Relaxed point defects in NaZnP (P4/nmm)

Each is one defect in a periodic cell, named by the atoms that it adds and removes. Nearby atoms may have rearranged, and its site needn't be the most stable one. Unless it was free, the lattice is the bulk crystal's, which may come from another functional.

One P vacancy (Na16P15Zn16, charge -3), relaxed in r2SCAN+rVV10:
47
Lattice="0 8.0264 -6.8308 8.0264 0 -6.8308 -8.0264 0 -6.8308" pbc="T T T"
Na -1.113 6.888 -18.063
Na 1.003 4.929 -16.082
P -1.022 3.037 -15.16
P -4.996 6.988 -15.161
P 2.985 7.049 -15.185
P -0.976 7.056 -15.169
Zn 2.966 4.982 -13.767
Zn 5.062 7.072 -13.767
Zn -0.952 4.996 -13.747
Zn -3.046 7.081 -13.745
Zn 1.01 7.063 -13.695
Zn -7.027 7.231 -13.264
Zn -0.728 0.999 -13.172
Zn 1.006 2.792 -13.229
P -3.011 5.014 -12.311
P 5.018 5.014 -12.328
P 1.014 5.108 -12.25
Na -5.028 2.99 -11.293
Na -0.993 7.035 -11.3
Na 3.004 7.03 -11.263
Na -1.121 3.138 -11.234
Na 3.128 3.138 -11.232
Na -4.904 6.895 -11.237
Na 1.004 1.006 -9.44
Na 5.105 1.003 -9.255
Na -3.017 5.012 -9.291
Na 5.017 5.015 -9.258
Na 1.005 5.1 -9.252
Na -3.101 1 -9.25
P -4.99 3.043 -8.387
P -0.98 2.98 -8.353
P -1.036 6.98 -8.398
P 2.982 2.974 -8.336
Zn -0.97 1.009 -6.856
Zn 2.978 0.994 -6.854
Zn 5.053 2.945 -6.913
Zn -3.055 2.957 -6.935
Zn 0.996 2.967 -6.863
Zn -0.96 5.048 -6.939
Zn 2.962 5.031 -6.916
Zn -5.287 1.006 -6.346
P -2.931 1.012 -5.418
P 1.003 1.002 -5.386
P 4.941 0.989 -5.414
P 0.994 4.925 -5.422
Na -0.996 2.999 -4.433
Na 0.999 1.002 -2.197

One P vacancy (Na16P15Zn16, charge -1), relaxed in r2SCAN+rVV10:
47
Lattice="0 8.0264 -6.8308 8.0264 0 -6.8308 -8.0264 0 -6.8308" pbc="T T T"
Na -1.025 6.993 -18.123
Na 0.988 4.962 -16.081
P -1.107 3.115 -15.255
P -4.912 6.911 -15.255
P 3.024 7.008 -15.138
P -0.956 7.071 -15.149
Zn -0.998 5.019 -13.74
Zn 2.964 4.993 -13.673
Zn -3.012 7.031 -13.741
Zn 1.008 7.035 -13.663
Zn 5.042 7.068 -13.673
Zn -0.86 1.167 -13.5
Zn 0.833 2.874 -13.512
Zn -6.852 7.152 -13.516
P -3.01 5.015 -12.258
P 5.017 5.013 -12.283
P 0.972 5.025 -12.222
Na 3.035 3.033 -11.292
Na 3.025 7.004 -11.27
Na -5.02 3.003 -11.228
Na -1.093 3.098 -11.235
Na -4.927 6.933 -11.237
Na -1 7.027 -11.23
Na 5.015 5.008 -9.351
Na 1.004 1 -9.255
Na 5.074 1.015 -9.25
Na 1.02 5.062 -9.252
Na -3.066 0.986 -9.248
Na -3.011 5.015 -9.19
P -1.017 3.022 -8.309
P 2.963 2.956 -8.317
P -5.114 2.915 -8.158
P -0.907 7.116 -8.158
Zn 5.018 2.997 -6.909
Zn 3.006 5.009 -6.909
Zn -0.991 1.008 -6.829
Zn 2.999 0.996 -6.827
Zn -3.037 2.961 -6.846
Zn 0.998 2.993 -6.833
Zn -0.957 5.038 -6.845
Zn -5.164 0.839 -6.666
P -3 0.973 -5.394
P 1.003 1.002 -5.366
P 5.006 1.031 -5.389
P 1.035 5.004 -5.393
Na -1.02 3.025 -4.441
Na 1.002 1.002 -2.354

One interstitial Zn atom (Na16P16Zn17, charge +2), relaxed in r2SCAN+rVV10:
49
Lattice="0 8.0264 -6.8308 8.0264 0 -6.8308 -8.0264 0 -6.8308" pbc="T T T"
Na -1.032 6.998 -18.093
Na 0.985 4.985 -16.114
P 3.012 7.141 -15.322
P -0.919 2.995 -15.088
P -5.017 7.033 -15.105
P -1.09 7.04 -15.088
Zn 3.008 5.058 -13.767
Zn 0.996 7.073 -13.768
Zn 5.026 7.066 -13.758
Zn -1.004 5.017 -13.693
Zn -0.964 1.003 -13.61
Zn 1.048 3.02 -13.62
Zn -6.976 7.018 -13.615
Zn -3.056 7.014 -13.622
P -3.023 4.93 -12.3
P 1.012 5.105 -12.299
P 5 5.099 -12.291
P 1.115 1.009 -12.054
Na -5.017 2.967 -11.268
Na -1.035 3.037 -11.262
Na 3 3.465 -11.316
Na -5.009 6.586 -11.331
Na -0.976 7 -11.262
Na 3.008 7.068 -11.265
Zn 3.007 1.008 -10.284
Na -3.051 1.003 -9.29
Na -2.995 4.982 -9.284
Na 0.973 5.042 -9.28
Na 5.04 5.046 -9.28
Na 0.563 1.013 -9.217
Na 5.447 0.994 -9.212
P 3.005 2.893 -8.489
P -5.02 3.001 -8.272
P -1.094 2.997 -8.249
P -0.918 7.036 -8.249
Zn 3.009 1.003 -6.901
Zn 0.99 2.966 -6.928
Zn 5.023 2.961 -6.935
Zn -1.005 5.016 -6.857
Zn 3.01 4.976 -6.939
Zn -5.017 1.004 -6.813
Zn -1.044 1.005 -6.779
Zn -3.062 3.014 -6.781
P 1.018 4.934 -5.463
P 1.012 1.006 -5.447
P 5.008 1.001 -5.447
P -3.123 1.001 -5.225
Na -0.975 3.035 -4.43
Na 1.044 1.003 -2.459

P in place of one Zn atom (Na16P17Zn15, charge +3), loosely relaxed in r2SCAN+rVV10:
48
Lattice="0 8.0264 -6.8308 8.0264 0 -6.8308 -8.0264 0 -6.8308" pbc="T T T"
Na -1.03 6.981 -18.067
Na 0.963 5.037 -16.097
P -1.01 3.021 -15.146
P -0.998 7.014 -15.146
P 3.007 6.955 -15.097
P -5.023 7.239 -14.959
Zn -3.002 3.021 -13.667
Zn 0.89 3.121 -13.665
Zn -1.005 5.018 -13.665
Zn -2.901 6.913 -13.665
Zn 0.993 7.013 -13.667
Zn 5.023 7.016 -13.667
Zn -5.018 5.002 -13.546
Zn 3.01 5.031 -13.546
P 1.213 1 -12.371
P -3.001 5.011 -12.184
P 0.992 5.023 -12.185
P 5.025 5.028 -12.187
Na -5.019 2.94 -11.225
Na -1.029 3.05 -11.235
Na 3.011 3.112 -11.171
Na -5.019 6.923 -11.172
Na -0.98 6.984 -11.233
Na 3.01 7.095 -11.226
Na -2.906 1.005 -9.328
Na 1.067 1.004 -9.277
Na 4.951 1.002 -9.275
Na -2.967 5.039 -9.264
Na 0.957 4.996 -9.265
Na 5.055 4.997 -9.266
P -0.994 3.019 -8.313
P 3.011 3.079 -8.267
P -1.015 7.015 -8.311
P -5.015 2.798 -8.129
Zn -0.989 1.005 -6.951
Zn 7.008 1.003 -6.95
P -5.017 1.004 -6.831
Zn 3.01 1.004 -6.835
Zn 0.995 3.018 -6.838
Zn -2.9 3.12 -6.833
Zn -1.004 5.017 -6.834
Zn 0.892 6.912 -6.834
P -3.222 1.007 -5.538
P 0.937 1.002 -5.404
P 5.082 1.007 -5.403
P 0.994 5.006 -5.357
Na -0.977 3.054 -4.405
Na 0.896 1.002 -2.499
